Relaxed crystal structures

CoAl2TiO6 (R-3m), relaxed in r2SCAN+U:
{"group": "R-3m", "cell": {"a": 3.003, "c": 42.796}, "sites": [["Co", "3a", 0, 0, 0], ["Al", "6c", 0, 0, 0.2667], ["Ti", "3b", 0, 0, 0.5], ["O", "6c", 0, 0, 0.1445], ["O", "6c", 0, 0, 0.3064], ["O", "6c", 0, 0, 0.4128]]}

CoAl2TiO6 (R3), relaxed in r2SCAN+U:
{"group": "R3", "cell": {"a": 4.937, "c": 13.334}, "sites": [["Co", "3a", 0, 0, 0.355], ["Ti", "3a", 0, 0, 0.1435], ["Al", "3a", 0, 0, 0.642], ["Al", "3a", 0, 0, 0.8491], ["O", "9b", 0.3223, -0.0038, 0.243], ["O", "9b", 0.6977, -0.0273, 0.7463]]}

CoAl2TiO6 (P63mc), relaxed in r2SCAN+U:
{"group": "P6_3mc", "cell": {"a": 8.62, "c": 9.365}, "sites": [["Co", "6c", 0.4512, 0.5488, 0], ["Al", "6c", 0.1072, 0.8928, 0.0033], ["Al", "6c", 0.212, 0.788, 0.7004], ["Ti", "6c", 0.2119, 0.7881, 0.2839], ["O", "2a", 0, 0, 0.0926], ["O", "2b", "1/3", "2/3", 0.1415], ["O", "2b", "1/3", "2/3", 0.6662], ["O", "6c", 0.1136, 0.8864, 0.3963], ["O", "6c", 0.209, 0.791, 0.8893], ["O", "6c", 0.4421, 0.5579, 0.3666], ["O", "12d", 0.0111, 0.3248, 0.1327]]}
